Relaxed structures: RaAl2Te4

In RaAl2Te4, one Ra atom in 4 was replaced by K, Y or Cs. All runs used one cell of 28 atoms, in which the atoms and the lattice relaxed.

RaAl2Te4 (I422), relaxed in r2SCAN (our DFT code):
{"group": "I422", "cell": {"a": 8.85, "c": 6.729}, "sites": [["Al", "4c", 0, 0.5, 0], ["Ra", "2a", 0, 0, 0], ["Te", "8j", 0.162, 0.338, 0.75]]}

RaAl2Te4 (I422), relaxed in PBEsol (our DFT code):
{"group": "I422", "cell": {"a": 8.645, "c": 6.652}, "sites": [["Al", "4c", 0, 0.5, 0], ["Ra", "2a", 0, 0, 0], ["Te", "8j", 0.1671, 0.3329, 0.75]]}

RaAl2Te4 (I422), relaxed in SG4 (VASP):
{"group": "I422", "cell": {"a": 8.609, "c": 6.629}, "sites": [["Al", "4c", 0, 0.5, 0], ["Ra", "2a", 0, 0, 0], ["Te", "8j", 0.1684, 0.3316, 0.75]]}

RaAl2Te4 (I422), relaxed in r2SCAN+rVV10 (our DFT code):
{"group": "I422", "cell": {"a": 8.745, "c": 6.699}, "sites": [["Al", "4c", 0, 0.5, 0], ["Ra", "2a", 0, 0, 0], ["Te", "8j", 0.1642, 0.3358, 0.75]]}

RaAl2Te4 (I422), relaxed in HSE06 (our DFT code):
{"group": "I422", "cell": {"a": 8.819, "c": 6.712}, "sites": [["Al", "4c", 0, 0.5, 0], ["Ra", "2a", 0, 0, 0], ["Te", "8j", 0.1623, 0.3377, 0.75]]}

RaAl2Te4 (I422), relaxed in PBEsol0 (our DFT code):
{"group": "I422", "cell": {"a": 8.659, "c": 6.653}, "sites": [["Al", "4c", 0, 0.5, 0], ["Ra", "2a", 0, 0, 0], ["Te", "8j", 0.1648, 0.3352, 0.75]]}

K substituting for Ra in RaAl2Te4 (I422), 1 in 4, relaxed in r2SCAN (our DFT code):
{"group": "I422", "cell": {"a": 12.484, "c": 13.431}, "sites": [["Al", "8g", 0.2477, 0.2477, 0], ["Al", "8j", 0.2477, 0.2523, 0.25], ["K", "2a", 0, 0, 0], ["Ra", "2b", 0, 0, 0.5], ["Ra", "4d", 0, 0.5, 0.25], ["Te", "16k", 0.086, 0.2493, 0.1252], ["Te", "16k", 0.0889, 0.2503, 0.6248]]}

K substituting for Ra in RaAl2Te4 (I422), 1 in 4, relaxed in PBEsol (our DFT code):
{"group": "I422", "cell": {"a": 12.176, "c": 13.268}, "sites": [["Al", "8g", 0.2475, 0.2475, 0], ["Al", "8j", 0.2473, 0.2527, 0.25], ["K", "2a", 0, 0, 0], ["Ra", "2b", 0, 0, 0.5], ["Ra", "4d", 0, 0.5, 0.25], ["Te", "16k", 0.0803, 0.2487, 0.1251], ["Te", "16k", 0.0837, 0.2501, 0.625]]}

K substituting for Ra in RaAl2Te4 (I422), 1 in 4, relaxed in r2SCAN+rVV10 (our DFT code):
{"group": "I422", "cell": {"a": 12.311, "c": 13.37}, "sites": [["Al", "8g", 0.2472, 0.2472, 0], ["Al", "8j", 0.2475, 0.2525, 0.25], ["K", "2a", 0, 0, 0], ["Ra", "2b", 0, 0, 0.5], ["Ra", "4d", 0, 0.5, 0.25], ["Te", "16k", 0.0832, 0.248, 0.1257], ["Te", "16k", 0.0868, 0.2503, 0.6248]]}

K substituting for Ra in RaAl2Te4 (I422), 1 in 4, relaxed in HSE06 (our DFT code):
{"group": "I422", "cell": {"a": 12.433, "c": 13.463}, "sites": [["Al", "8g", 0.2479, 0.2479, 0], ["Al", "8j", 0.2477, 0.2523, 0.25], ["K", "2a", 0, 0, 0], ["Ra", "2b", 0, 0, 0.5], ["Ra", "4d", 0, 0.5, 0.25], ["Te", "16k", 0.0865, 0.2499, 0.1251], ["Te", "16k", 0.0891, 0.2501, 0.625]]}

Y substituting for Ra in RaAl2Te4 (I422), 1 in 4, spin-polarized, relaxed in r2SCAN (our DFT code):
{"group": "I422", "cell": {"a": 12.144, "c": 13.481}, "sites": [["Al", "8g", 0.2441, 0.2441, 0], ["Al", "8j", 0.248, 0.252, 0.75], ["Ra", "2b", 0, 0, 0.5], ["Ra", "4d", 0, 0.5, 0.25], ["Te", "16k", 0.0793, 0.2311, 0.1253], ["Te", "16k", 0.0854, 0.2538, 0.6207], ["Y", "2a", 0, 0, 0]]}

Y substituting for Ra in RaAl2Te4 (I422), 1 in 4, spin-polarized, relaxed in PBEsol (our DFT code):
{"group": "I422", "cell": {"a": 11.853, "c": 13.34}, "sites": [["Al", "8g", 0.2444, 0.2444, 0], ["Al", "8j", 0.2486, 0.2514, 0.75], ["Ra", "2b", 0, 0, 0.5], ["Ra", "4d", 0, 0.5, 0.25], ["Te", "16k", 0.0734, 0.2308, 0.1245], ["Te", "16k", 0.0799, 0.2534, 0.621], ["Y", "2a", 0, 0, 0]]}

Y substituting for Ra in RaAl2Te4 (I422), 1 in 4, spin-polarized, relaxed in r2SCAN+rVV10 (our DFT code):
{"group": "I422", "cell": {"a": 12.02, "c": 13.423}, "sites": [["Al", "8g", 0.2447, 0.2447, 0], ["Al", "8j", 0.2482, 0.2518, 0.75], ["Ra", "2b", 0, 0, 0.5], ["Ra", "4d", 0, 0.5, 0.25], ["Te", "16k", 0.0773, 0.2316, 0.125], ["Te", "16k", 0.0833, 0.2535, 0.6212], ["Y", "2a", 0, 0, 0]]}

Y substituting for Ra in RaAl2Te4 (I422), 1 in 4, spin-polarized, relaxed in HSE06 (our DFT code):
{"group": "I422", "cell": {"a": 12.093, "c": 13.429}, "sites": [["Al", "8g", 0.2438, 0.2438, 0], ["Al", "8j", 0.2484, 0.2516, 0.75], ["Ra", "2b", 0, 0, 0.5], ["Ra", "4d", 0, 0.5, 0.25], ["Te", "16k", 0.0784, 0.2308, 0.1257], ["Te", "16k", 0.0854, 0.2539, 0.621], ["Y", "2a", 0, 0, 0]]}

Y substituting for Ra in RaAl2Te4 (I422), 1 in 4, spin-polarized, relaxed in PBEsol0 (our DFT code):
{"group": "I422", "cell": {"a": 11.891, "c": 13.313}, "sites": [["Al", "8g", 0.2447, 0.2447, 0], ["Al", "8j", 0.2489, 0.2511, 0.75], ["Ra", "2b", 0, 0, 0.5], ["Ra", "4d", 0, 0.5, 0.25], ["Te", "16k", 0.0762, 0.2312, 0.1247], ["Te", "16k", 0.0825, 0.253, 0.6219], ["Y", "2a", 0, 0, 0]]}

Cs substituting for Ra in RaAl2Te4 (I422), 1 in 4, relaxed in r2SCAN (our DFT code):
{"group": "I422", "cell": {"a": 12.644, "c": 13.428}, "sites": [["Al", "8g", 0.2484, 0.2484, 0.5], ["Al", "8j", 0.2459, 0.2541, 0.25], ["Cs", "2a", 0, 0, 0], ["Ra", "2b", 0, 0, 0.5], ["Ra", "4d", 0, 0.5, 0.25], ["Te", "16k", 0.0895, 0.2581, 0.1224], ["Te", "16k", 0.0896, 0.2471, 0.6279]]}

Cs substituting for Ra in RaAl2Te4 (I422), 1 in 4, relaxed in PBEsol (our DFT code):
{"group": "I422", "cell": {"a": 12.323, "c": 13.263}, "sites": [["Al", "8g", 0.2485, 0.2485, 0.5], ["Al", "8j", 0.246, 0.254, 0.25], ["Cs", "2a", 0, 0, 0], ["Ra", "2b", 0, 0, 0.5], ["Ra", "4d", 0, 0.5, 0.25], ["Te", "16k", 0.0839, 0.2574, 0.1224], ["Te", "16k", 0.0842, 0.2475, 0.6279]]}

Cs substituting for Ra in RaAl2Te4 (I422), 1 in 4, relaxed in SG4 (VASP):
{"group": "I422", "cell": {"a": 12.282, "c": 13.209}, "sites": [["Al", "8g", 0.2479, 0.2479, 0.5], ["Al", "8j", 0.246, 0.254, 0.25], ["Cs", "2a", 0, 0, 0], ["Ra", "2b", 0, 0, 0.5], ["Ra", "4d", 0, 0.5, 0.25], ["Te", "16k", 0.0828, 0.2472, 0.6284], ["Te", "16k", 0.0832, 0.2576, 0.122]]}

Cs substituting for Ra in RaAl2Te4 (I422), 1 in 4, relaxed in r2SCAN+rVV10 (our DFT code):
{"group": "I422", "cell": {"a": 12.473, "c": 13.365}, "sites": [["Al", "8g", 0.2489, 0.2489, 0.5], ["Al", "8j", 0.2463, 0.2537, 0.25], ["Cs", "2a", 0, 0, 0], ["Ra", "2b", 0, 0, 0.5], ["Ra", "4d", 0, 0.5, 0.25], ["Te", "16k", 0.0869, 0.2569, 0.123], ["Te", "16k", 0.0873, 0.2476, 0.6275]]}

Cs substituting for Ra in RaAl2Te4 (I422), 1 in 4, relaxed in HSE06 (our DFT code):
{"group": "I422", "cell": {"a": 12.605, "c": 13.429}, "sites": [["Al", "8g", 0.2477, 0.2477, 0.5], ["Al", "8j", 0.2457, 0.2543, 0.25], ["Cs", "2a", 0, 0, 0], ["Ra", "2b", 0, 0, 0.5], ["Ra", "4d", 0, 0.5, 0.25], ["Te", "16k", 0.0896, 0.2465, 0.6285], ["Te", "16k", 0.0899, 0.2589, 0.1221]]}
